Relaxed point defects in CaNaGeTeSe2 (C2/m)

Each is one defect in a periodic cell, named by the atoms that it adds and removes. Nearby atoms may have rearranged, and its site needn't be the most stable one. Unless it was free, the lattice is the bulk crystal's, which may come from another functional.

Ge in place of one Te atom (Ca8Ge9Na8Se16Te7, charge +2), loosely relaxed in r2SCAN+rVV10:
48
Lattice="5.7415 -6.083 -7.4903 5.7415 6.083 -7.4903 8.6362 -6.083 7.9786" pbc="T T T"
Ge 11.596 -0.007 -13.711
Na 10.438 -2.454 -11.184
Te 11.709 -0.002 -9.461
Se 8.061 -1.959 -9.302
Se 8.063 1.95 -9.311
Se 11.727 -4.088 -9.064
Ge 9.253 -0.005 -8.684
Ca 9.264 -3.892 -7.541
Ca 5.757 2.136 -7.45
Ca 5.764 -2.131 -7.429
Ca 12.928 -2.082 -7.322
Ca 16.52 -4.044 -7.076
Ge 9.272 0 -6.269
Ge 12.831 -6.057 -5.745
Se 10.431 -1.985 -5.653
Se 10.428 1.995 -5.684
Se 7.027 -4.106 -5.623
Se 7.029 4.094 -5.631
Se 14.081 -4.024 -5.402
Te 6.858 0.008 -5.377
Te 17.775 -6.098 -4.951
Ge 10.989 -6.154 -3.777
Na 4.698 -3.647 -3.698
Na 8.191 -2.3 -3.557
Na 8.194 2.322 -3.554
Na 12.016 -2.834 -3.528
Na 15.468 -2.43 -3.34
Te 2.447 0.01 -2.076
Te 13.025 -6.098 -2.003
Te 9.483 0.004 -1.676
Se 9.701 -4.099 -1.619
Se 5.987 -1.973 -1.579
Se 9.686 -8.131 -1.542
Se 13.272 -10.184 -1.228
Se 13.256 -1.967 -1.246
Ge 10.688 -6.108 -0.767
Ge 7.032 0.012 -0.749
Ca 3.516 -2.183 -0.069
Ca 7.185 -3.996 0.139
Ca 10.756 -2.05 0.386
Ge 10.839 -6.077 1.661
Se 8.294 -2.048 2.075
Se 11.953 -8.089 2.207
Se 11.946 -4.06 2.191
Te 8.349 -6.072 2.359
Na 6.266 -3.404 3.959
Na 9.719 -3.616 4.133
Ge 8.691 -6.081 6.84

Ge in place of one Te atom (Ca8Ge9Na8Se16Te7, charge +4), relaxed in r2SCAN+rVV10:
48
Lattice="5.7415 -6.083 -7.4903 5.7415 6.083 -7.4903 8.6362 -6.083 7.9786" pbc="T T T"
Ge 11.593 -0.002 -13.762
Na 10.4 -2.349 -11.222
Te 11.707 -0.004 -9.452
Se 8.077 -1.944 -9.283
Se 8.072 1.931 -9.297
Se 11.701 -3.986 -9.141
Ge 9.252 -0.004 -8.64
Ca 9.228 -3.885 -7.518
Ca 5.768 2.109 -7.467
Ca 5.773 -2.099 -7.447
Ca 12.874 -2.029 -7.288
Ca 16.607 -3.996 -7.097
Ge 13.56 -6.088 -6.421
Ge 9.285 0.001 -6.223
Se 6.997 -4.109 -5.635
Se 10.453 -1.987 -5.601
Se 10.434 2.01 -5.64
Se 7.001 4.106 -5.645
Se 14.108 -4.035 -5.462
Te 6.873 0.005 -5.337
Te 17.756 -6.094 -5.009
Na 4.648 -3.741 -3.741
Na 8.18 -2.362 -3.635
Na 8.166 2.378 -3.633
Na 11.986 -3.068 -3.488
Na 15.489 -2.484 -3.283
Ge 10.372 -6.128 -3.223
Te 2.463 0.014 -2.097
Te 13.012 -6.095 -1.96
Se 5.96 -2.085 -1.666
Se 9.663 -7.979 -1.56
Se 9.654 -4.222 -1.597
Te 9.465 0.003 -1.63
Se 13.283 -10.168 -1.271
Se 13.269 -1.982 -1.301
Ge 6.867 0.005 -1.155
Ge 10.871 -6.082 -0.498
Ca 3.477 -2.188 -0.059
Ca 7.126 -4.052 0.182
Ca 10.856 -2.091 0.367
Ge 10.845 -6.071 1.952
Se 8.361 -2.063 2.014
Se 11.971 -4.036 2.25
Se 11.969 -8.108 2.258
Te 8.323 -6.081 2.447
Na 6.231 -3.221 3.995
Na 9.748 -3.566 4.203
Ge 8.69 -6.083 6.791

Ge in place of one Te atom (Ca8Ge9Na8Se16Te7, charge +6), loosely relaxed in r2SCAN+rVV10:
48
Lattice="5.7415 -6.083 -7.4903 5.7415 6.083 -7.4903 8.6362 -6.083 7.9786" pbc="T T T"
Ge 11.614 -0.002 -12.678
Na 10.298 -2.632 -11.192
Te 11.684 0.001 -9.699
Se 8.068 -1.981 -9.285
Se 8.061 1.969 -9.288
Se 11.669 -4.046 -9.155
Ge 9.231 -0.004 -8.751
Ca 9.244 -3.881 -7.466
Ca 5.77 -2.061 -7.463
Ca 5.77 2.055 -7.46
Ca 12.895 -2.052 -7.398
Ca 16.57 -3.985 -7.109
Ge 13.576 -6.087 -6.422
Ge 9.386 -0.001 -6.318
Se 10.521 -1.978 -5.673
Se 10.525 1.975 -5.672
Se 6.972 -4.056 -5.571
Se 6.973 4.052 -5.568
Se 14.089 -4.013 -5.502
Te 6.976 -0.003 -5.398
Te 17.71 -6.084 -4.947
Na 4.546 -3.455 -3.703
Na 8.232 -2.306 -3.622
Na 8.24 2.297 -3.623
Na 11.983 -3.043 -3.539
Na 15.525 -2.603 -3.393
Ge 10.35 -6.085 -3.3
Te 2.472 -0.004 -2.073
Te 13.014 -6.077 -2.01
Se 9.662 -4.201 -1.654
Se 5.925 -2.041 -1.665
Se 9.663 -7.969 -1.648
Te 9.484 -0.003 -1.62
Se 13.278 -10.164 -1.276
Se 13.281 -2.011 -1.277
Ge 6.884 -0.003 -1.13
Ge 10.854 -6.084 -0.579
Ca 3.499 -2.213 0.022
Ca 7.154 -4.037 0.089
Ca 10.831 -2.1 0.38
Ge 10.793 -6.082 1.852
Se 8.346 -2.08 1.985
Se 11.962 -8.082 2.186
Se 11.962 -4.083 2.187
Te 8.292 -6.086 2.395
Na 6.254 -3.029 3.955
Na 9.785 -3.482 4.096
Ge 8.646 -6.087 6.286

Ge in place of one Te atom (Ca8Ge9Na8Se16Te7, charge -2), relaxed in r2SCAN+rVV10:
48
Lattice="5.7415 -6.083 -7.4903 5.7415 6.083 -7.4903 8.6362 -6.083 7.9786" pbc="T T T"
Ge 11.505 -0.006 -13.834
Na 10.42 -2.34 -11.132
Te 11.777 0 -9.336
Se 11.802 -4.088 -9.18
Se 8.198 -1.961 -9.163
Se 8.188 1.946 -9.175
Ge 9.36 -0.003 -8.29
Ca 9.324 -4.143 -7.531
Ca 5.794 -2.063 -7.443
Ca 5.793 2.057 -7.444
Ca 16.512 -4.013 -7.168
Ca 12.851 -2.168 -7.194
Ge 12.76 -6.097 -5.979
Ge 9.709 0.015 -5.782
Se 6.899 -4.116 -5.701
Se 6.903 4.108 -5.705
Se 14.146 -4.156 -5.468
Se 10.479 -2.553 -5.502
Te 7.033 -0.001 -5.361
Ge 10.411 -6.126 -5.283
Te 17.703 -6.088 -5.023
Na 4.676 -3.746 -3.646
Na 8.283 -2.456 -3.604
Na 8.278 2.463 -3.601
Na 11.884 -3.887 -3.451
Na 11.893 -8.29 -3.427
Na 15.413 -2.566 -3.351
Te 2.322 0.005 -2.228
Te 9.669 0.004 -1.865
Se 6.065 -2.004 -1.696
Te 13.183 -6.083 -1.57
Se 13.22 -10.116 -1.365
Se 9.594 -8.085 -1.441
Se 9.591 -4.087 -1.45
Se 13.221 -2.054 -1.369
Ge 7.197 -0.004 -0.943
Ge 10.695 -6.084 -0.809
Ca 3.573 -1.95 -0.072
Ca 7.107 -3.918 0.297
Ca 10.771 -2.074 0.313
Ge 10.774 -6.082 1.612
Se 4.736 -3.48 1.99
Se 8.415 -1.945 2.024
Se 11.923 -8.09 2.208
Se 11.924 -4.075 2.205
Te 8.309 -6.086 2.404
Na 9.678 -3.522 4.142
Ge 8.56 -6.085 6.696

Ge in place of one Te atom (Ca8Ge9Na8Se16Te7, charge -4), loosely relaxed in r2SCAN+rVV10:
48
Lattice="5.7415 -6.083 -7.4903 5.7415 6.083 -7.4903 8.6362 -6.083 7.9786" pbc="T T T"
Ge 11.484 -0.01 -13.746
Na 10.368 -2.462 -11.146
Te 11.743 -0.002 -9.336
Se 8.253 -2.081 -9.075
Se 8.21 1.939 -9.142
Se 11.713 -4.145 -9.045
Se 15.156 -2.217 -8.825
Ge 9.355 -0.048 -8.261
Ca 5.767 -2.033 -7.421
Ca 5.767 2.01 -7.413
Ca 9.335 -4.177 -7.317
Ca 12.841 -2.12 -7.166
Ca 16.485 -3.997 -7.081
Ge 12.797 -6.181 -5.85
Ge 9.757 0.075 -5.747
Se 6.881 -4.108 -5.618
Se 6.894 4.099 -5.644
Se 14.044 -4.156 -5.376
Se 10.45 -2.361 -5.443
Te 7.065 0.01 -5.318
Ge 10.434 -6.419 -5.146
Te 17.676 -6.117 -4.974
Na 4.611 -3.681 -3.687
Na 8.233 -2.365 -3.503
Na 8.282 2.388 -3.49
Na 11.896 -3.686 -3.353
Na 15.451 -2.379 -3.443
Na 12.208 -8.371 -3.24
Te 2.358 0.042 -2.119
Ge 10.513 -6.116 -1.948
Te 9.677 -0.001 -1.785
Se 5.974 -1.985 -1.625
Te 13.43 -6.07 -1.536
Se 9.368 -3.898 -1.393
Se 13.241 -10.146 -1.288
Se 13.301 -2.061 -1.338
Ge 7.177 -0.034 -0.838
Ca 3.501 -1.988 -0.069
Ca 10.804 -2.143 0.317
Ca 7.069 -3.916 0.364
Ge 10.806 -6.088 0.972
Se 11.931 -8.064 2.142
Se 11.949 -4.12 2.129
Se 8.503 -1.978 2.092
Se 4.783 -3.01 2.168
Te 8.326 -6.082 2.305
Na 9.751 -3.747 4.055
Ge 8.585 -6.089 6.781

Ge in place of one Te atom (Ca8Ge9Na8Se16Te7, charge +3, atomic moments summing to 0.6 μB), relaxed in r2SCAN+rVV10:
48
Lattice="5.7415 -6.083 -7.4903 5.7415 6.083 -7.4903 8.6362 -6.083 7.9786" pbc="T T T"
Ge 11.604 -0.004 -13.74
Na 10.444 -2.414 -11.196
Te 11.715 -0.001 -9.473
Se 8.085 -1.962 -9.305
Se 8.083 1.952 -9.31
Se 11.736 -4.077 -9.113
Ge 9.257 -0.005 -8.687
Ca 9.258 -3.914 -7.554
Ca 5.768 -2.123 -7.451
Ca 5.767 2.125 -7.455
Ca 12.887 -2.07 -7.341
Ca 16.533 -4.06 -7.115
Ge 9.265 -0.001 -6.277
Ge 12.914 -6.086 -5.938
Se 10.429 -1.989 -5.672
Se 10.422 1.995 -5.689
Se 7.024 -4.109 -5.64
Se 7.032 4.106 -5.641
Se 14.05 -4.047 -5.429
Te 6.854 -0.001 -5.377
Te 17.77 -6.089 -4.982
Na 4.695 -3.675 -3.713
Na 12.029 -2.796 -3.56
Na 8.186 -2.311 -3.611
Na 8.182 2.307 -3.613
Ge 10.668 -6.109 -3.298
Na 15.449 -2.526 -3.317
Te 2.438 0.005 -2.116
Te 13.096 -6.086 -1.857
Te 9.52 -0.002 -1.751
Se 9.74 -4.195 -1.655
Se 9.741 -7.99 -1.631
Se 5.996 -2.008 -1.629
Se 13.257 -1.98 -1.257
Se 13.261 -10.183 -1.249
Ge 7.041 -0.002 -0.932
Ge 10.84 -6.085 -0.528
Ca 3.514 -2.168 -0.079
Ca 7.143 -4.019 0.141
Ca 10.785 -2.028 0.367
Ge 10.833 -6.079 1.916
Se 8.299 -2.049 2.059
Se 11.932 -8.138 2.235
Se 11.933 -4.02 2.233
Te 8.305 -6.085 2.4
Na 6.291 -3.375 3.921
Na 9.708 -3.548 4.171
Ge 8.685 -6.084 6.81

Ge in place of one Te atom (Ca8Ge9Na8Se16Te7, charge +1, atomic moments summing to 0.4 μB), loosely relaxed in r2SCAN+rVV10:
48
Lattice="5.7415 -6.083 -7.4903 5.7415 6.083 -7.4903 8.6362 -6.083 7.9786" pbc="T T T"
Ge 11.564 -0.005 -13.741
Na 10.441 -2.46 -11.184
Te 11.735 -0.001 -9.407
Se 8.106 -1.97 -9.285
Se 8.107 1.962 -9.291
Se 11.732 -4.094 -9.012
Ge 9.283 -0.004 -8.645
Ca 9.28 -3.891 -7.466
Ca 12.922 -2.09 -7.227
Ca 16.53 -4.023 -7.108
Ge 9.3 0.002 -6.223
Ge 12.956 -6.084 -5.771
Se 6.97 -4.085 -5.654
Se 6.974 4.078 -5.655
Se 10.429 -1.989 -5.568
Se 10.429 1.997 -5.58
Se 14.163 -4.038 -5.391
Te 6.858 -0.002 -5.399
Te 17.762 -6.089 -4.958
Ge 11.009 -6.145 -4.189
Na 4.699 -3.631 -3.7
Na 11.955 -9.049 -3.484
Na 11.919 -3.196 -3.474
Na 8.204 -2.368 -3.526
Na 8.208 2.371 -3.53
Na 15.486 -2.406 -3.356
Te 12.895 -6.094 -2.071
Te 2.466 0.003 -2.02
Te 9.503 0.001 -1.708
Se 9.565 -8.14 -1.467
Se 9.566 -4.036 -1.471
Se 5.992 -1.985 -1.525
Se 13.259 -10.195 -1.309
Se 13.254 -1.978 -1.326
Ge 10.591 -6.089 -0.861
Ge 7.08 0.002 -0.749
Ca 3.536 -2.192 0.012
Ca 7.183 -3.99 0.255
Ca 10.79 -2.063 0.368
Ca 14.375 -8.198 0.467
Ca 14.376 -3.97 0.459
Ge 10.832 -6.079 1.559
Se 8.433 -2.044 2.089
Se 11.975 -8.07 2.163
Se 11.979 -4.09 2.158
Te 8.388 -6.079 2.407
Na 9.75 -3.669 4.128
Ge 8.665 -6.089 6.804

Ge in place of one Te atom (Ca8Ge9Na8Se16Te7, charge -1, atomic moments summing to 0.4 μB), loosely relaxed in r2SCAN+rVV10:
48
Lattice="5.7415 -6.083 -7.4903 5.7415 6.083 -7.4903 8.6362 -6.083 7.9786" pbc="T T T"
Ge 11.515 -0.004 -13.811
Na 10.414 -2.367 -11.15
Te 11.766 0 -9.341
Se 8.183 -1.965 -9.184
Se 8.158 1.931 -9.22
Se 11.768 -4.097 -9.111
Ge 9.338 -0.003 -8.368
Ca 9.296 -4.044 -7.46
Ca 5.77 -2.055 -7.475
Ca 5.766 2.051 -7.479
Ca 16.526 -4.008 -7.159
Ca 12.886 -2.145 -7.207
Ge 12.872 -6.111 -5.899
Ge 9.594 0.046 -5.883
Se 6.89 -4.094 -5.684
Se 6.897 4.09 -5.695
Se 10.476 -2.339 -5.499
Ge 10.465 -6.197 -5.362
Se 14.158 -4.128 -5.43
Te 6.974 0.005 -5.355
Te 17.711 -6.094 -5.019
Na 4.668 -3.734 -3.672
Na 8.243 -2.43 -3.587
Na 8.236 2.439 -3.584
Na 11.909 -3.679 -3.454
Na 11.964 -8.506 -3.407
Na 15.456 -2.502 -3.344
Te 2.381 0.019 -2.152
Te 9.582 0.004 -1.797
Te 13.156 -6.08 -1.665
Se 6.033 -2.004 -1.643
Se 9.604 -8.093 -1.48
Se 9.596 -4.086 -1.488
Se 13.233 -10.144 -1.359
Se 13.239 -2.03 -1.376
Ge 7.132 -0.011 -0.883
Ge 10.7 -6.086 -0.847
Ca 3.525 -2.055 -0.054
Ca 7.138 -3.936 0.291
Ca 10.795 -2.084 0.31
Ge 10.79 -6.08 1.577
Se 4.729 -3.591 1.996
Se 8.456 -1.978 2.058
Se 11.934 -8.08 2.189
Se 11.937 -4.082 2.184
Te 8.339 -6.091 2.404
Na 9.723 -3.581 4.157
Ge 8.597 -6.086 6.723

Ge in place of one Te atom (Ca8Ge9Na8Se16Te7, charge -3, atomic moments summing to 0.6 μB), loosely relaxed in r2SCAN+rVV10:
48
Lattice="5.7415 -6.083 -7.4903 5.7415 6.083 -7.4903 8.6362 -6.083 7.9786" pbc="T T T"
Ge 11.502 -0.019 -13.71
Na 10.358 -2.457 -11.145
Te 11.726 0.01 -9.334
Se 8.137 1.901 -9.159
Se 8.193 -2.045 -9.092
Se 11.727 -4.132 -9.011
Ge 9.323 -0.046 -8.271
Ca 5.724 -2.044 -7.403
Ca 5.73 2.004 -7.391
Ca 9.302 -4.121 -7.333
Ca 12.867 -2.079 -7.176
Ca 16.514 -3.979 -7.049
Ge 12.855 -6.168 -5.807
Ge 9.712 0.092 -5.771
Se 6.888 -4.104 -5.601
Se 6.905 4.08 -5.62
Se 10.44 -2.305 -5.48
Se 14.06 -4.123 -5.375
Te 7.034 -0.001 -5.321
Ge 10.45 -6.415 -5.142
Te 17.685 -6.126 -4.973
Na 4.583 -3.695 -3.688
Na 8.228 -2.384 -3.506
Na 8.291 2.375 -3.486
Na 11.949 -3.452 -3.391
Na 15.469 -2.329 -3.438
Na 12.323 -8.567 -3.291
Ge 10.492 -6.148 -2.292
Te 2.39 0.039 -2.096
Te 9.604 -0.016 -1.706
Te 13.181 -6.07 -1.579
Se 5.982 -2.004 -1.591
Se 9.488 -4.01 -1.475
Se 9.511 -8.216 -1.384
Se 13.318 -2.048 -1.307
Se 13.245 -10.181 -1.248
Ge 7.126 -0.038 -0.794
Ca 3.464 -2.043 -0.074
Ca 10.847 -2.179 0.339
Ca 7.098 -3.941 0.361
Ge 10.807 -6.092 1.009
Se 8.534 -1.989 2.077
Se 11.944 -8.074 2.194
Se 11.967 -4.119 2.182
Se 4.792 -2.955 2.187
Te 8.281 -6.069 2.35
Na 9.79 -3.792 4.058
Ge 8.625 -6.097 6.823

Ge in place of one Se atom (Ca8Ge9Na8Se15Te8, charge +2), relaxed in r2SCAN+rVV10:
48
Lattice="5.7415 -6.083 -7.4903 5.7415 6.083 -7.4903 8.6362 -6.083 7.9786" pbc="T T T"
Na 10.298 -2.512 -11.189
Te 11.689 0.029 -9.406
Se 11.876 -4.043 -9.19
Se 8.105 -2.056 -9.224
Se 8.075 2.038 -9.191
Ge 9.148 -0.001 -8.645
Ca 9.517 -4.014 -7.56
Ca 12.983 -2.072 -7.273
Ca 16.518 -3.987 -7.135
Ge 9.389 -0.019 -6.222
Ge 13.03 -6.042 -6.081
Ge 5.776 -5.842 -6.082
Se 10.459 -2.053 -5.622
Se 10.509 1.973 -5.587
Se 6.896 4.122 -5.551
Se 14.096 -4.033 -5.419
Te 6.932 -0.09 -5.409
Te 10.534 -6.021 -5.272
Te 17.667 -6.059 -4.92
Ge 7.624 -6.021 -4.208
Na 4.425 -3.528 -3.622
Na 8.34 2.292 -3.612
Na 8.349 -2.259 -3.543
Na 11.873 -8.537 -3.444
Na 11.874 -3.479 -3.435
Na 15.385 -2.361 -3.326
Te 2.413 -0.009 -2.001
Te 13.161 -5.966 -1.772
Te 9.658 0.016 -1.812
Se 6.05 -1.981 -1.652
Se 9.618 -8.054 -1.553
Se 9.598 -4.041 -1.528
Se 13.235 -10.159 -1.29
Se 13.26 -1.927 -1.236
Ge 7.199 0.012 -1.022
Ge 10.728 -6.044 -0.912
Ca 3.641 -2.082 0.103
Ca 7.223 -3.948 0.228
Ca 14.261 -7.989 0.319
Ca 10.774 -2.05 0.368
Ca 14.312 -4.011 0.505
Ge 10.799 -6.061 1.521
Se 8.338 -1.97 2.091
Se 11.95 -8.057 2.16
Se 11.906 -4.067 2.192
Te 8.358 -6.064 2.363
Na 9.656 -3.701 4.148
Ge 8.651 -6.028 6.925

Ge in place of one Se atom (Ca8Ge9Na8Se15Te8, charge +4), loosely relaxed in r2SCAN+rVV10:
48
Lattice="5.7415 -6.083 -7.4903 5.7415 6.083 -7.4903 8.6362 -6.083 7.9786" pbc="T T T"
Na 10.44 -2.544 -11.287
Te 11.823 -0.041 -9.53
Se 8.148 -2.026 -9.355
Se 8.112 1.965 -9.388
Se 11.818 -4.039 -9.163
Ge 9.245 -0.007 -8.761
Ca 9.455 -3.925 -7.578
Ca 12.915 -2.07 -7.214
Ca 16.445 -3.828 -7.148
Ge 9.345 -0.046 -6.307
Ge 13 -6.035 -5.983
Ge 6.889 -6.154 -5.946
Te 18.433 -5.895 -5.585
Se 10.363 -2.077 -5.598
Te 6.874 -0.094 -5.563
Se 10.565 1.823 -5.563
Se 6.97 3.679 -5.633
Te 10.301 -6.091 -5.289
Se 14.083 -4.057 -5.336
Ge 8.301 -4.847 -3.721
Na 4.564 -3.433 -3.687
Na 11.822 -3.519 -3.553
Na 8.347 2.251 -3.579
Na 11.669 -8.501 -3.549
Na 8.261 -1.819 -3.51
Na 15.365 -2.307 -3.318
Te 13.111 -6.038 -1.883
Se 9.582 -4.117 -1.593
Se 5.981 -1.967 -1.598
Te 9.568 0.059 -1.607
Se 13.019 -10.03 -1.535
Se 9.502 -8.027 -1.548
Se 12.99 -2.043 -1.426
Te 1.846 -0.002 -1.296
Ge 10.755 -6.146 -0.886
Ge 7.065 0.039 -0.929
Ge 13.6 0.067 -0.609
Ca 3.569 -2.348 0.121
Ca 14.271 -8.058 0.221
Ca 7.164 -4.001 0.211
Ca 14.287 -4.026 0.346
Ca 10.701 -2.056 0.442
Ge 10.781 -6.036 1.547
Se 11.976 -8.005 2.14
Se 8.243 -2.003 2.115
Se 11.915 -4.063 2.157
Te 8.358 -6.052 2.392
Na 9.632 -3.671 4.124

Ge in place of one Se atom (Ca8Ge9Na8Se15Te8, charge -2), relaxed in r2SCAN+rVV10:
48
Lattice="5.7415 -6.083 -7.4903 5.7415 6.083 -7.4903 8.6362 -6.083 7.9786" pbc="T T T"
Ge 11.702 0.019 -13.646
Na 10.414 -2.408 -11.229
Se 8.113 -1.833 -9.387
Te 11.78 -0.035 -9.386
Se 8.245 2.114 -9.242
Se 11.844 -4.092 -9.12
Ge 9.318 0.083 -8.63
Ca 9.348 -3.854 -7.714
Ca 5.852 -2.191 -7.482
Ca 12.952 -2.151 -7.236
Ca 16.545 -4.032 -7.105
Ge 9.363 0.065 -6.203
Se 6.798 3.868 -5.711
Ge 12.738 -6.182 -5.604
Se 10.454 -1.946 -5.611
Se 10.493 2.074 -5.552
Ge 7.274 -4.171 -5.5
Se 14.119 -4.117 -5.426
Te 6.911 0.023 -5.406
Te 9.62 -5.589 -5.228
Te 17.778 -6.057 -5.013
Na 4.814 -3.667 -3.644
Na 8.258 2.403 -3.579
Na 11.804 -3.689 -3.539
Na 8.239 -2.256 -3.459
Na 11.952 -8.621 -3.442
Na 15.426 -2.488 -3.383
Te 2.389 -0.037 -2.133
Te 13.196 -6.18 -1.703
Te 9.54 0.003 -1.672
Se 9.645 -8.111 -1.495
Se 5.985 -1.973 -1.503
Se 9.66 -4.07 -1.449
Se 13.179 -2.06 -1.426
Se 13.241 -10.209 -1.318
Ge 10.755 -6.101 -0.866
Ge 7.104 -0.007 -0.637
Ca 7.21 -3.993 0.236
Ca 3.535 -1.932 0.182
Ca 14.369 -4.055 0.351
Ca 10.83 -2.069 0.388
Ge 10.866 -6.119 1.56
Se 8.46 -2.128 2.052
Se 12.023 -8.114 2.192
Se 11.999 -4.126 2.176
Te 8.403 -6.147 2.349
Na 9.678 -3.752 4.119
Ge 8.612 -6.167 6.862

Ge in place of one Se atom (Ca8Ge9Na8Se15Te8, charge +1, atomic moments summing to 0.5 μB), loosely relaxed in r2SCAN+rVV10:
48
Lattice="5.7415 -6.083 -7.4903 5.7415 6.083 -7.4903 8.6362 -6.083 7.9786" pbc="T T T"
Na 10.316 -2.475 -11.172
Te 11.654 0.027 -9.493
Se 11.857 -4.059 -9.156
Se 8.091 -2.048 -9.18
Se 8.068 2.027 -9.162
Ge 9.183 0.001 -8.594
Ca 9.483 -4.02 -7.523
Ca 12.95 -2.053 -7.299
Ca 16.523 -3.988 -7.143
Ge 9.324 -0.004 -6.181
Ge 5.787 -5.845 -6.113
Ge 13.068 -6.067 -5.999
Se 10.438 -2.034 -5.599
Se 10.494 1.981 -5.569
Se 6.904 4.104 -5.602
Se 14.135 -3.993 -5.44
Te 10.509 -5.997 -5.278
Te 6.867 -0.073 -5.339
Te 17.665 -6.054 -4.948
Ge 7.714 -5.956 -4.394
Na 4.432 -3.558 -3.588
Na 8.309 2.314 -3.601
Na 11.881 -8.538 -3.475
Na 11.88 -3.496 -3.473
Na 8.334 -2.247 -3.523
Na 15.402 -2.384 -3.315
Te 2.413 -0.007 -2.018
Te 13.166 -5.979 -1.768
Te 9.659 0.024 -1.824
Se 6.053 -1.977 -1.628
Se 9.63 -8.061 -1.547
Se 9.61 -4.045 -1.533
Se 13.242 -10.151 -1.301
Se 13.25 -1.944 -1.273
Ge 7.216 0.011 -0.954
Ge 10.73 -6.05 -0.91
Ca 3.623 -2.071 0.113
Ca 7.193 -3.986 0.197
Ca 14.267 -7.992 0.346
Ca 10.777 -2.047 0.352
Ca 14.32 -4.001 0.509
Ge 10.804 -6.059 1.526
Se 8.392 -2.053 2.067
Se 11.952 -8.06 2.171
Se 11.912 -4.062 2.193
Te 8.356 -6.076 2.356
Na 9.677 -3.693 4.16
Ge 8.643 -6.044 6.906

Ge in place of one Se atom (Ca8Ge9Na8Se15Te8, charge +3, atomic moments summing to 0.5 μB), relaxed in r2SCAN+rVV10:
48
Lattice="5.7415 -6.083 -7.4903 5.7415 6.083 -7.4903 8.6362 -6.083 7.9786" pbc="T T T"
Na 10.434 -2.55 -11.282
Te 11.749 -0.045 -9.586
Se 8.104 1.998 -9.37
Se 8.149 -2.042 -9.294
Se 11.785 -4.057 -9.157
Ge 9.23 0.014 -8.739
Ca 9.468 -3.918 -7.476
Ca 12.923 -2.057 -7.268
Ca 16.446 -3.853 -7.144
Ge 9.34 -0.014 -6.301
Ge 12.961 -6.026 -6.006
Ge 6.915 -6.163 -5.87
Te 18.418 -5.937 -5.592
Se 10.45 -1.993 -5.609
Se 10.558 1.865 -5.567
Se 6.975 3.662 -5.636
Te 6.874 -0.087 -5.525
Se 14.067 -4.04 -5.371
Te 10.352 -6.098 -5.256
Ge 8.17 -4.887 -3.72
Na 4.604 -3.453 -3.68
Na 11.692 -8.497 -3.551
Na 11.786 -3.552 -3.561
Na 8.274 -1.903 -3.555
Na 8.333 2.264 -3.574
Na 15.368 -2.315 -3.329
Te 13.116 -6.043 -1.863
Te 9.584 0.06 -1.671
Se 9.56 -4.13 -1.585
Se 5.989 -1.96 -1.601
Se 13.032 -10.026 -1.513
Se 9.525 -8.048 -1.546
Se 13.011 -2.045 -1.447
Te 1.865 0.025 -1.273
Ge 10.736 -6.137 -0.897
Ge 7.095 0.037 -0.939
Ge 13.62 0.059 -0.593
Ca 3.589 -2.297 0.128
Ca 7.154 -4.002 0.195
Ca 14.276 -8.053 0.254
Ca 14.291 -4.027 0.342
Ca 10.684 -2.078 0.382
Ge 10.79 -6.048 1.532
Se 11.909 -4.056 2.141
Se 8.255 -1.992 2.081
Se 11.974 -8.02 2.16
Te 8.363 -6.056 2.37
Na 9.625 -3.642 4.124

Ge in place of one Se atom (Ca8Ge9Na8Se15Te8, charge -1, atomic moments summing to 0.4 μB), relaxed in r2SCAN+rVV10:
48
Lattice="5.7415 -6.083 -7.4903 5.7415 6.083 -7.4903 8.6362 -6.083 7.9786" pbc="T T T"
Ge 11.631 -0.113 -13.659
Na 10.41 -2.456 -11.205
Te 11.765 0.004 -9.451
Se 8.113 -1.875 -9.324
Se 8.198 2.092 -9.248
Se 11.877 -4.084 -9.132
Ge 9.312 0.082 -8.648
Ca 9.441 -3.856 -7.689
Ca 5.808 -2.114 -7.469
Ca 12.983 -2.124 -7.263
Ca 16.542 -4.025 -7.094
Ge 9.384 0.069 -6.221
Se 6.794 3.805 -5.699
Ge 12.748 -6.177 -5.609
Se 10.48 -1.942 -5.628
Se 10.511 2.069 -5.566
Ge 7.251 -4.315 -5.45
Se 14.119 -4.111 -5.432
Te 6.94 0.014 -5.398
Te 9.576 -5.633 -5.196
Te 17.763 -6.072 -4.971
Na 4.669 -3.578 -3.627
Na 8.298 2.395 -3.576
Na 11.827 -3.662 -3.542
Na 8.286 -2.205 -3.478
Na 11.967 -8.645 -3.438
Na 15.413 -2.473 -3.396
Te 2.399 -0.016 -2.109
Te 13.192 -6.168 -1.725
Te 9.552 0.006 -1.67
Se 9.662 -8.111 -1.507
Se 9.672 -4.055 -1.471
Se 5.998 -1.963 -1.535
Se 13.199 -2.015 -1.401
Se 13.273 -10.198 -1.273
Ge 10.754 -6.093 -0.881
Ge 7.12 -0.007 -0.644
Ca 7.218 -3.982 0.212
Ca 3.535 -1.979 0.162
Ca 14.342 -4.076 0.352
Ca 10.817 -2.068 0.397
Ge 10.843 -6.096 1.547
Se 8.446 -2.115 2.055
Se 12.006 -8.089 2.187
Se 11.991 -4.122 2.178
Te 8.389 -6.128 2.349
Na 9.688 -3.725 4.118
Ge 8.631 -6.152 6.852
